Relaxed structures: TiNb11

In TiNb11, a fraction x of the Ti atoms was replaced by Ta. Every composition used one cell of 24 atoms with 2 of these sites, and the atoms and the lattice relaxed.

TiNb11 (P2/m), relaxed in r2SCAN:
{"group": "P2/m", "cell": {"a": 4.66, "b": 6.594, "c": 7.38, "beta": 108.32}, "sites": [["Nb", "1b", 0, 0.5, 0], ["Nb", "2j", 0.5, 0.2542, 0], ["Nb", "2m", 0.3368, 0, 0.6745], ["Nb", "2n", 0.3341, 0.5, 0.6679], ["Nb", "4o", 0.1682, 0.2497, 0.3366], ["Ti", "1a", 0, 0, 0]]}

TiNb11 (P2/m), relaxed in PBEsol:
{"group": "P2/m", "cell": {"a": 4.617, "b": 6.529, "c": 7.307, "beta": 108.35}, "sites": [["Nb", "1b", 0, 0.5, 0], ["Nb", "2j", 0.5, 0.2531, 0], ["Nb", "2m", 0.3364, 0, 0.6733], ["Nb", "2n", 0.3338, 0.5, 0.6676], ["Nb", "4o", 0.1679, 0.2498, 0.336], ["Ti", "1a", 0, 0, 0]]}

TaTiNb22 (C2/m), relaxed in PBEsol:
{"group": "C2/m", "cell": {"a": 9.255, "b": 13.077, "c": 7.302, "beta": 108.41}, "sites": [["Nb", "4g", 0, 0.2521, 0], ["Nb", "4i", 0.1659, 0.5, 0.6722], ["Nb", "4i", 0.1695, 0, 0.6705], ["Nb", "8j", 0.0837, 0.375, 0.336], ["Nb", "8j", 0.0838, 0.125, 0.3344], ["Nb", "8j", 0.1668, 0.2499, 0.6674], ["Nb", "8j", 0.2497, 0.126, 0.9988], ["Ta", "2a", 0, 0, 0], ["Ti", "2b", 0, 0.5, 0]]}

TaNb11 (P2/m), relaxed in r2SCAN:
{"group": "P2/m", "cell": {"a": 4.666, "b": 6.611, "c": 7.383, "beta": 108.34}, "sites": [["Nb", "1b", 0, 0.5, 0], ["Nb", "2j", 0.5, 0.2513, 0], ["Nb", "2m", 0.3352, 0, 0.6706], ["Nb", "2n", 0.3335, 0.5, 0.6669], ["Nb", "4o", 0.1673, 0.2499, 0.3349], ["Ta", "1a", 0, 0, 0]]}

TaNb11 (P2/m), relaxed in PBEsol:
{"group": "P2/m", "cell": {"a": 4.632, "b": 6.551, "c": 7.302, "beta": 108.41}, "sites": [["Nb", "1b", 0, 0.5, 0], ["Nb", "2j", 0.5, 0.2512, 0], ["Nb", "2m", 0.3347, 0, 0.6697], ["Nb", "2n", 0.3334, 0.5, 0.6669], ["Nb", "4o", 0.1673, 0.25, 0.3347], ["Ta", "1a", 0, 0, 0]]}
